Relaxed surfaces of KGdCuWO6 (P1)

Miller indices refer to the conventional cell with roughly a = 5.5 Å, b = 5.6 Å, c = 7.8 Å, alpha = 90.0°, beta = 90.2°, gamma = 85.5°. A slab's termination, or an adsorbate's site, needn't be the most stable one. Unless it was free, the lattice is the bulk crystal's, which may come from another functional.

A (001) slab (4 Cu, 4 Gd, 4 K, 24 O and 4 W atoms), relaxed in r2SCAN with the first 24 atoms held:
40
Lattice="5.7148 0 0 -1.1603 11.118 0 0 0 23.3625" pbc="T T F"
K 2.483 1.422 6.44
K 1.903 6.981 6.439
O 2.597 3.988 6.626
O 2.017 9.547 6.626
O 4.094 0.463 8.265
W 2.541 4.389 8.346
O 3.514 6.022 8.265
W 1.961 9.948 8.346
O 0.898 5.288 8.384
O 0.318 10.847 8.384
Cu 0.01 1.502 8.624
Cu -0.57 7.06 8.624
O 1.469 2.717 8.943
O 0.889 8.276 8.943
O 3.995 3.357 9.041
O 3.415 8.916 9.041
O 5.481 1.054 10.395
Gd 3.079 1.616 10.43
O 4.901 6.613 10.395
Gd 2.499 7.175 10.43
Gd -0.046 4.329 10.465
O 2.234 4.849 10.488
Gd -0.626 9.888 10.465
O 1.654 10.408 10.488
O 1.43 2.708 11.936
O 0.85 8.267 11.936
O 4.417 2.943 11.95
O 3.837 8.502 11.95
Cu 2.692 4.239 12.185
Cu 2.112 9.798 12.185
O 1.051 0.007 12.45
O 0.471 5.566 12.45
W -0.019 1.493 12.526
W -0.599 7.052 12.526
O 4.148 0.33 12.615
O 3.568 5.889 12.615
O 0.04 1.872 14.25
O -0.54 7.431 14.25
K 5.077 4.375 14.449
K 4.497 9.934 14.449

A (001) slab (4 Cu, 4 Gd, 4 K, 24 O and 4 W atoms), relaxed in r2SCAN with the first 24 atoms held:
40
Lattice="5.7148 0 0 -1.1603 11.118 0 0 0 23.3625" pbc="T T F"
K 5.043 4.393 6.41
K 4.463 9.953 6.41
O -0.023 1.886 6.612
O -0.603 7.445 6.612
O 4.101 0.357 8.257
W -0.051 1.507 8.339
O 3.521 5.916 8.257
W -0.631 7.066 8.339
O 1.018 0.02 8.402
O 0.438 5.579 8.402
Cu 2.649 4.261 8.666
Cu 2.069 9.82 8.666
O 1.374 2.729 8.902
O 0.794 8.288 8.902
O 4.41 2.963 8.97
O 3.83 8.522 8.97
Gd 3.079 1.616 10.432
Gd -0.046 4.329 10.398
O 2.234 4.849 10.374
Gd 2.499 7.175 10.432
Gd -0.626 9.888 10.398
O 1.654 10.408 10.374
O 5.481 1.054 10.468
O 4.901 6.613 10.468
O 4.002 3.366 11.78
O 3.422 8.925 11.78
O 1.514 2.632 12.018
O 0.934 8.191 12.018
Cu 0.004 1.476 12.249
Cu -0.575 7.035 12.249
W 2.551 4.366 12.528
O 0.89 5.212 12.495
W 1.971 9.925 12.528
O 0.311 10.771 12.495
O 4.08 0.458 12.59
O 3.5 6.018 12.59
O 2.662 3.986 14.248
O 2.082 9.544 14.248
K 2.473 1.411 14.424
K 1.893 6.97 14.424

A (001) slab with OH added as an adsorbate (4 Cu, 4 Gd, 1 H, 4 K, 25 O and 4 W atoms, net moment 1 μB), relaxed in r2SCAN with the first 24 atoms held:
42
Lattice="5.7148 0 0 -1.1603 11.118 0 0 0 23.3625" pbc="T T F"
K 5.043 4.393 6.41
K 4.463 9.953 6.41
O -0.023 1.886 6.612
O -0.603 7.445 6.612
O 4.101 0.357 8.257
W -0.051 1.507 8.339
O 3.521 5.916 8.257
W -0.631 7.066 8.339
O 1.018 0.02 8.402
O 0.438 5.579 8.402
Cu 2.649 4.261 8.666
Cu 2.069 9.82 8.666
O 1.374 2.729 8.902
O 0.794 8.288 8.902
O 4.41 2.963 8.97
O 3.83 8.522 8.97
Gd 3.079 1.616 10.432
Gd -0.046 4.329 10.398
O 2.234 4.849 10.374
Gd 2.499 7.175 10.432
Gd -0.626 9.888 10.398
O 1.654 10.408 10.374
O 5.481 1.054 10.468
O 4.901 6.613 10.468
O 4.016 3.345 11.762
O 0.827 8.221 11.833
O 3.355 8.931 11.768
O 1.547 2.598 12.021
Cu 0.01 1.496 12.244
Cu -0.608 7.076 12.254
W 2.56 4.36 12.506
O 0.896 5.143 12.462
O 3.473 6.033 12.469
W 1.958 9.976 12.511
O 0.269 10.771 12.486
O 4.062 0.479 12.604
O -0.552 7.506 14.019
H -0.342 8.451 14.005
O 2.718 4.005 14.226
O 2.001 9.543 14.213
K 2.46 1.45 14.461
K 2.185 6.965 14.566

A (001) slab with OH added as an adsorbate (4 Cu, 4 Gd, 1 H, 4 K, 25 O and 4 W atoms, net moment 1 μB), relaxed in r2SCAN with the first 24 atoms held:
42
Lattice="5.7148 0 0 -1.1603 11.118 0 0 0 23.3625" pbc="T T F"
K 2.483 1.422 6.44
K 1.903 6.981 6.439
O 2.597 3.988 6.626
O 2.017 9.547 6.626
O 4.094 0.463 8.265
W 2.541 4.389 8.346
O 3.514 6.022 8.265
W 1.961 9.948 8.346
O 0.898 5.288 8.384
O 0.318 10.847 8.384
Cu 0.01 1.502 8.624
Cu -0.57 7.06 8.624
O 1.469 2.717 8.943
O 0.889 8.276 8.943
O 3.995 3.357 9.041
O 3.415 8.916 9.041
O 5.481 1.054 10.395
Gd 3.079 1.616 10.43
O 4.901 6.613 10.395
Gd 2.499 7.175 10.43
Gd -0.046 4.329 10.465
O 2.234 4.849 10.488
Gd -0.626 9.888 10.465
O 1.654 10.408 10.488
O 4.385 2.995 11.929
O 0.867 8.351 11.86
O 3.881 8.46 11.87
O 1.373 2.716 11.961
Cu 2.665 4.252 12.2
Cu 1.881 9.949 12.271
O 0.503 5.632 12.391
O 3.923 0.511 12.48
W -0.087 1.529 12.514
W -0.651 7.071 12.517
O -0.302 11.096 12.455
O 3.579 5.886 12.678
O 1.915 9.558 14.048
H 1.551 8.661 14.064
O -0.059 1.878 14.239
O -0.459 7.473 14.222
K 5.196 4.427 14.47
K 4.494 9.985 14.615

A (001) slab (4 Cu, 4 Gd, 4 K, 24 O and 4 W atoms), relaxed in HSE06+D4 with the first 24 atoms held:
40
Lattice="5.7148 0 0 -1.1603 11.118 0 0 0 23.3625" pbc="T T F"
K 5.043 4.393 6.41
K 4.463 9.953 6.41
O -0.023 1.886 6.612
O -0.603 7.445 6.612
O 4.101 0.357 8.257
W -0.051 1.507 8.339
O 3.521 5.916 8.257
W -0.631 7.066 8.339
O 1.018 0.02 8.402
O 0.438 5.579 8.402
Cu 2.649 4.261 8.666
Cu 2.069 9.82 8.666
O 1.374 2.729 8.902
O 0.794 8.288 8.902
O 4.41 2.963 8.97
O 3.83 8.522 8.97
Gd 3.079 1.616 10.432
Gd -0.046 4.329 10.398
O 2.234 4.849 10.374
Gd 2.499 7.175 10.432
Gd -0.626 9.888 10.398
O 1.654 10.408 10.374
O 5.481 1.054 10.468
O 4.901 6.613 10.468
O 3.998 3.373 11.762
O 3.417 8.932 11.762
O 1.503 2.657 11.992
O 0.923 8.216 11.992
Cu 0.005 1.476 12.234
Cu -0.574 7.034 12.234
W 2.542 4.37 12.497
O 0.893 5.223 12.498
W 1.962 9.929 12.497
O 0.314 10.782 12.498
O 4.067 0.459 12.569
O 3.487 6.018 12.569
O 2.668 3.978 14.205
O 2.088 9.536 14.205
K 2.5 1.42 14.41
K 1.92 6.979 14.41

A (001) slab with OH added as an adsorbate (4 Cu, 4 Gd, 1 H, 4 K, 25 O and 4 W atoms, net moment 1 μB), relaxed in HSE06+D4 with the first 24 atoms held:
42
Lattice="5.7148 0 0 -1.1603 11.118 0 0 0 23.3625" pbc="T T F"
K 5.043 4.393 6.41
K 4.463 9.953 6.41
O -0.023 1.886 6.612
O -0.603 7.445 6.612
O 4.101 0.357 8.257
W -0.051 1.507 8.339
O 3.521 5.916 8.257
W -0.631 7.066 8.339
O 1.018 0.02 8.402
O 0.438 5.579 8.402
Cu 2.649 4.261 8.666
Cu 2.069 9.82 8.666
O 1.374 2.729 8.902
O 0.794 8.288 8.902
O 4.41 2.963 8.97
O 3.83 8.522 8.97
Gd 3.079 1.616 10.432
Gd -0.046 4.329 10.398
O 2.234 4.849 10.374
Gd 2.499 7.175 10.432
Gd -0.626 9.888 10.398
O 1.654 10.408 10.374
O 5.481 1.054 10.468
O 4.901 6.613 10.468
O 4.015 3.35 11.738
O 3.339 8.936 11.742
O 0.801 8.217 11.806
O 1.552 2.607 12.006
Cu 0.016 1.496 12.229
Cu -0.61 7.077 12.233
O 3.475 6.039 12.444
W 2.558 4.367 12.475
O 0.903 5.133 12.455
W 1.953 9.981 12.48
O 0.271 10.767 12.477
O 4.055 0.472 12.589
O -0.54 7.494 13.984
H -0.31 8.43 13.985
O 2.737 4.01 14.183
O 2.002 9.521 14.166
K 2.498 1.464 14.436
K 2.223 6.955 14.564
